Relaxed structures from a DFT study of these cases:
- the reaction Si* + Hhfac(g) → Si(hfac)* + H* (on O) at a top Si atom (originally bonded to 4 O) on amorphous SiO2 with 1.4 free OH per nm²
- a top Si atom (originally bonded to 4 O) carrying 1 hfac (the surface has 1 H on its O atoms) on amorphous SiO2 with 1.4 free OH per nm²

They can include metastable forms and reference structures, such as a clean host or a free molecule. Learned potentials proposed many of the starting structures, and made any amorphous part.

A slab (C5F6H10O60Si29), relaxed in r2SCAN+rVV10 with the first 34 atoms held:
110
Lattice="12.0481 0 0 -0.1842 12.0409 0 0 0 30" pbc="T T F"
H 6.495 8.504 6
H 1.397 2.37 6.221
H 5.891 4.253 6.189
H 11.44 11.547 6.235
O 0.269 11.591 6.618
O 0.771 2.226 6.933
O 8.161 3.645 7.092
H 10.633 4.226 7.212
Si 6.606 3.958 7.436
Si 6.571 8.685 7.449
Si 0.771 0.764 7.654
O 7.192 10.182 7.744
H 2.94 4.14 7.884
Si 9.444 3.98 8.027
O 5.941 2.668 8.148
O 7.549 7.546 8.092
O 5.076 8.57 8.086
O 2.237 0.405 8.21
O 6.488 5.182 8.481
O 9.145 0.083 8.704
O 11.695 0.874 8.784
O 9.067 5.368 8.81
O 3.884 10.753 8.875
O 9.703 2.679 8.951
Si 7.654 6.183 8.968
Si 7.948 10.878 9.001
Si 3.326 0.06 9.346
Si 10.2 1.178 9.301
Si 4.285 9.267 9.312
O 8.806 9.659 9.647
O 2.968 8.441 9.835
O 6.863 11.426 10.101
O 5.329 9.28 10.562
O 2.308 11.819 10.685
Si 3.041 4.295 9.378
O 4.466 1.146 9.64
Si 5.367 2.465 9.626
O 3.03 5.882 9.61
O 4.429 3.712 10.019
O 1.829 3.605 10.216
O 6.708 2.343 10.532
O 7.334 6.408 10.535
Si 2.821 7.067 10.665
O 10.397 1.071 10.879
Si 9.127 9.461 11.262
O 1.382 6.897 11.402
O 9.118 3.208 11.606
O 11.783 3.24 11.704
O 4.066 7.138 11.712
O 10.572 10.044 11.663
Si 7.066 11.549 11.7
Si 7.7 2.463 11.77
Si 1.358 3.363 11.76
O 8.977 7.934 11.777
Si 10.485 2.326 11.9
Si 7.659 6.998 12.005
Si 5.022 8.439 11.953
O 7.987 10.299 12.076
Si 2.002 0.301 12.155
O 8.173 0.866 12.17
O 1.986 1.939 12.246
O 6.428 7.916 12.524
O 0.321 11.806 12.478
O 5.765 11.852 12.6
O 1.756 4.677 12.671
Si 1.102 6.198 12.857
O 4.263 9.443 12.93
O 6.879 3.025 12.997
Si 11.272 10.715 12.984
O 7.856 5.832 13.102
O 2.868 11.741 13.229
O 10.38 1.66 13.347
O 11.614 5.899 13.336
O 0.046 9.53 13.733
Si 9.135 0.591 13.912
O 1.633 7.321 13.913
O 10.048 11.366 13.878
Si 3.608 10.494 13.96
Si 6.196 0.001 14.26
H 11.148 2.81 14.401
O 7.599 11.675 14.393
Si 7.14 2.662 14.57
Si 11.137 5.062 14.65
Si 1.182 8.748 14.622
O 11.692 3.564 14.7
Si 7.988 5.468 14.694
O 5.994 1.524 14.846
O 8.562 1.913 14.796
O 2.508 9.673 14.8
O 9.562 5.147 14.89
O 4.84 11.098 14.863
O 7.156 4.147 15.206
O 7.465 6.661 15.635
H 7.99 7.466 15.709
O 11.882 5.825 15.922
O 0.604 8.527 16.104
H 11.716 8.277 16.154
O 9.954 7.837 16.517
F 1.906 4.713 17.156
C 11.798 5.654 17.224
F 0.255 3.388 17.618
C 9.954 7.243 17.586
C 0.735 4.629 17.785
C 10.937 6.293 18.046
F 7.93 8.388 18.096
C 8.806 7.521 18.588
F 8.167 6.384 18.895
F 0.941 4.814 19.095
H 10.954 6.042 19.097
F 9.317 8.027 19.726

A slab (C5F6H10O60Si29), relaxed in r2SCAN+rVV10 with the first 34 atoms held:
110
Lattice="12.0481 0 0 -0.1842 12.0409 0 0 0 30" pbc="T T F"
H 6.495 8.504 6
H 1.397 2.37 6.221
H 5.891 4.253 6.189
H 11.44 11.547 6.235
O 0.269 11.591 6.618
O 0.771 2.226 6.933
O 8.161 3.645 7.092
H 10.633 4.226 7.212
Si 6.606 3.958 7.436
Si 6.571 8.685 7.449
Si 0.771 0.764 7.654
O 7.192 10.182 7.744
H 2.94 4.14 7.884
Si 9.444 3.98 8.027
O 5.941 2.668 8.148
O 7.549 7.546 8.092
O 5.076 8.57 8.086
O 2.237 0.405 8.21
O 6.488 5.182 8.481
O 9.145 0.083 8.704
O 11.695 0.874 8.784
O 9.067 5.368 8.81
O 3.884 10.753 8.875
O 9.703 2.679 8.951
Si 7.654 6.183 8.968
Si 7.948 10.878 9.001
Si 3.326 0.06 9.346
Si 10.2 1.178 9.301
Si 4.285 9.267 9.312
O 8.806 9.659 9.647
O 2.968 8.441 9.835
O 6.863 11.426 10.101
O 5.329 9.28 10.562
O 2.308 11.819 10.685
Si 3.042 4.294 9.378
O 4.466 1.146 9.64
Si 5.368 2.464 9.626
O 3.034 5.881 9.608
O 4.43 3.711 10.02
O 1.829 3.605 10.215
O 6.709 2.342 10.531
O 7.336 6.407 10.536
Si 2.823 7.066 10.663
O 10.397 1.07 10.879
Si 9.125 9.461 11.263
O 1.382 6.895 11.396
O 9.119 3.208 11.605
O 11.784 3.239 11.703
O 4.066 7.138 11.712
O 10.57 10.046 11.664
Si 7.065 11.55 11.7
Si 7.7 2.464 11.77
Si 1.359 3.362 11.759
O 8.977 7.934 11.778
Si 10.485 2.326 11.899
Si 7.66 6.996 12.007
Si 5.023 8.439 11.953
O 7.985 10.299 12.077
Si 2.001 0.3 12.154
O 8.173 0.867 12.171
O 1.986 1.938 12.245
O 6.427 7.914 12.523
O 0.32 11.806 12.478
O 5.763 11.855 12.599
O 1.759 4.677 12.669
Si 1.101 6.196 12.85
O 4.263 9.443 12.931
O 6.878 3.027 12.995
Si 11.269 10.716 12.986
O 7.859 5.832 13.106
O 2.865 11.739 13.228
O 10.379 1.66 13.346
O 11.612 5.888 13.319
O 0.039 9.532 13.738
Si 9.132 0.592 13.911
O 1.623 7.321 13.909
O 10.045 11.367 13.879
Si 3.606 10.493 13.96
Si 6.193 0.005 14.259
H 11.157 2.798 14.398
O 7.596 11.678 14.393
Si 7.14 2.667 14.568
Si 11.148 5.05 14.636
Si 1.177 8.747 14.622
O 11.702 3.551 14.696
Si 8.002 5.471 14.697
O 5.993 1.529 14.845
O 8.561 1.916 14.794
O 2.504 9.671 14.798
O 9.575 5.137 14.887
O 4.836 11.103 14.862
O 7.16 4.152 15.204
O 7.502 6.674 15.637
H 8.097 7.413 15.81
O 11.913 5.817 15.893
O 0.606 8.524 16.107
H 11.726 8.25 16.174
O 9.978 7.744 16.637
F 1.995 4.642 16.915
C 11.91 5.602 17.19
F 0.399 3.342 17.595
C 0.898 4.585 17.669
C 10.043 7.117 17.685
C 11.079 6.194 18.076
F 8.012 8.183 18.319
C 8.912 7.3 18.728
F 1.244 4.809 18.943
F 8.299 6.128 18.952
H 11.157 5.916 19.117
F 9.431 7.724 19.894

A slab (C5F6H10O60Si29), relaxed in r2SCAN+rVV10 with the first 34 atoms held:
110
Lattice="12.0481 0 0 -0.1842 12.0409 0 0 0 30" pbc="T T F"
H 6.495 8.504 6
H 1.397 2.37 6.221
H 5.891 4.253 6.189
H 11.44 11.547 6.235
O 0.269 11.591 6.618
O 0.771 2.226 6.933
O 8.161 3.645 7.092
H 10.633 4.226 7.212
Si 6.606 3.958 7.436
Si 6.571 8.685 7.449
Si 0.771 0.764 7.654
O 7.192 10.182 7.744
H 2.94 4.14 7.884
Si 9.444 3.98 8.027
O 5.941 2.668 8.148
O 7.549 7.546 8.092
O 5.076 8.57 8.086
O 2.237 0.405 8.21
O 6.488 5.182 8.481
O 9.145 0.083 8.704
O 11.695 0.874 8.784
O 9.067 5.368 8.81
O 3.884 10.753 8.875
O 9.703 2.679 8.951
Si 7.654 6.183 8.968
Si 7.948 10.878 9.001
Si 3.326 0.06 9.346
Si 10.2 1.178 9.301
Si 4.285 9.267 9.312
O 8.806 9.659 9.647
O 2.968 8.441 9.835
O 6.863 11.426 10.101
O 5.329 9.28 10.562
O 2.308 11.819 10.685
Si 3.032 4.289 9.372
O 4.467 1.146 9.64
Si 5.363 2.468 9.626
O 3.021 5.876 9.6
O 4.419 3.711 10.018
O 1.815 3.58 10.188
O 6.694 2.357 10.548
O 7.321 6.422 10.531
Si 2.821 7.061 10.657
O 10.405 1.076 10.881
Si 9.131 9.456 11.264
O 1.389 6.884 11.4
O 9.118 3.206 11.596
O 11.784 3.247 11.73
Si 1.364 3.355 11.741
O 4.071 7.13 11.699
O 10.58 10.025 11.68
Si 7.071 11.547 11.698
Si 7.702 2.461 11.775
O 8.968 7.929 11.778
Si 10.482 2.329 11.907
Si 5.007 8.444 11.95
Si 7.634 7.015 12.003
O 7.999 10.303 12.074
Si 2.003 0.296 12.154
O 8.171 0.866 12.166
O 1.982 1.931 12.236
O 6.417 7.946 12.526
O 0.328 11.79 12.487
O 1.806 4.665 12.624
O 5.766 11.837 12.599
Si 1.165 6.178 12.866
O 4.22 9.434 12.924
O 6.909 3.015 13.025
Si 11.278 10.701 13
O 7.78 5.842 13.095
O 2.874 11.753 13.232
O 10.371 1.666 13.356
O 11.695 5.864 13.383
O 0.047 9.529 13.775
Si 9.144 0.58 13.926
O 1.686 7.354 13.869
O 10.061 11.364 13.892
Si 3.601 10.498 13.962
Si 6.019 12.022 14.255
O 7.605 11.656 14.383
H 11.295 2.751 14.468
Si 7.152 2.631 14.596
O 9.582 4.824 14.568
Si 11.17 4.956 14.619
Si 8.064 5.368 14.623
Si 1.209 8.737 14.618
O 8.566 1.875 14.841
O 11.837 3.504 14.771
O 2.497 9.706 14.827
O 5.997 1.499 14.855
O 4.845 11.08 14.86
O 7.17 4.121 15.235
O 2.101 5.019 15.449
O 7.863 6.657 15.57
O 11.522 5.815 16.012
O 0.673 8.427 16.108
H -0.02 7.764 16.177
F 4.403 4.126 16.374
H 7.701 6.52 16.505
C 2.102 4.7 16.614
C 3.401 4.138 17.241
C 11.853 5.333 17.208
C 0.989 4.803 17.549
F 3.195 2.883 17.679
F 9.623 4.872 17.784
C 10.728 5.52 18.207
F 3.766 4.883 18.303
F 10.409 6.821 18.305
H 1.133 4.478 18.57
F 11.033 5.069 19.422

A slab (C5F6H10O60Si29), relaxed in r2SCAN+rVV10 with the first 34 atoms held:
110
Lattice="12.0481 0 0 -0.1842 12.0409 0 0 0 30" pbc="T T F"
H 6.495 8.504 6
H 1.397 2.37 6.221
H 5.891 4.253 6.189
H 11.44 11.547 6.235
O 0.269 11.591 6.618
O 0.771 2.226 6.933
O 8.161 3.645 7.092
H 10.633 4.226 7.212
Si 6.606 3.958 7.436
Si 6.571 8.685 7.449
Si 0.771 0.764 7.654
O 7.192 10.182 7.744
H 2.94 4.14 7.884
Si 9.444 3.98 8.027
O 5.941 2.668 8.148
O 7.549 7.546 8.092
O 5.076 8.57 8.086
O 2.237 0.405 8.21
O 6.488 5.182 8.481
O 9.145 0.083 8.704
O 11.695 0.874 8.784
O 9.067 5.368 8.81
O 3.884 10.753 8.875
O 9.703 2.679 8.951
Si 7.654 6.183 8.968
Si 7.948 10.878 9.001
Si 3.326 0.06 9.346
Si 10.2 1.178 9.301
Si 4.285 9.267 9.312
O 8.806 9.659 9.647
O 2.968 8.441 9.835
O 6.863 11.426 10.101
O 5.329 9.28 10.562
O 2.308 11.819 10.685
Si 3.027 4.287 9.372
O 4.466 1.146 9.639
Si 5.361 2.47 9.626
O 3.003 5.873 9.614
O 4.418 3.713 10.016
O 1.81 3.56 10.17
O 6.693 2.354 10.546
O 7.317 6.423 10.53
Si 2.814 7.065 10.667
O 10.403 1.079 10.881
Si 9.131 9.458 11.265
O 1.389 6.901 11.426
O 9.113 3.21 11.592
O 11.78 3.253 11.722
Si 1.361 3.356 11.728
O 4.074 7.133 11.7
O 10.58 10.02 11.694
Si 7.069 11.552 11.699
Si 7.698 2.468 11.775
O 8.964 7.933 11.782
Si 10.48 2.337 11.906
Si 7.633 7.012 12
Si 5.007 8.446 11.95
O 8 10.308 12.075
Si 2.002 0.301 12.151
O 8.169 0.87 12.171
O 1.973 1.933 12.231
O 6.42 7.951 12.531
O 0.334 11.78 12.493
O 1.817 4.67 12.588
O 5.765 11.844 12.598
Si 1.175 6.173 12.89
O 4.229 9.439 12.927
O 6.9 3.023 13.02
Si 11.272 10.709 13.011
O 7.779 5.855 13.104
O 2.885 11.767 13.222
O 10.369 1.668 13.352
O 11.719 5.853 13.422
O 0.017 9.55 13.834
Si 9.135 0.593 13.919
O 1.702 7.374 13.874
O 10.052 11.371 13.898
Si 3.605 10.512 13.953
Si 6.015 12.037 14.256
O 7.6 11.66 14.386
H 11.266 2.756 14.501
Si 7.148 2.65 14.594
O 9.592 4.833 14.554
Si 8.079 5.378 14.638
Si 1.209 8.74 14.617
Si 11.184 4.957 14.671
O 8.56 1.885 14.832
O 11.826 3.491 14.812
O 2.489 9.729 14.81
O 5.995 1.513 14.851
O 4.845 11.091 14.86
O 7.176 4.135 15.231
O 1.959 5.036 15.276
H 7.954 7.489 15.411
O 7.852 6.579 15.69
F 4.173 3.795 15.985
O 11.408 5.815 16.068
O 0.679 8.308 16.082
C 2.125 4.9 16.471
H 0.126 8.918 16.573
C 3.516 4.421 16.955
C -0.071 5.656 17.236
F 4.247 5.477 17.351
C 1.169 5.199 17.508
F 3.41 3.583 18.002
F 10.704 7.393 18.183
F 9.908 5.383 18.314
C 11.038 6.1 18.347
H 1.469 5.112 18.541
F 11.582 5.968 19.56
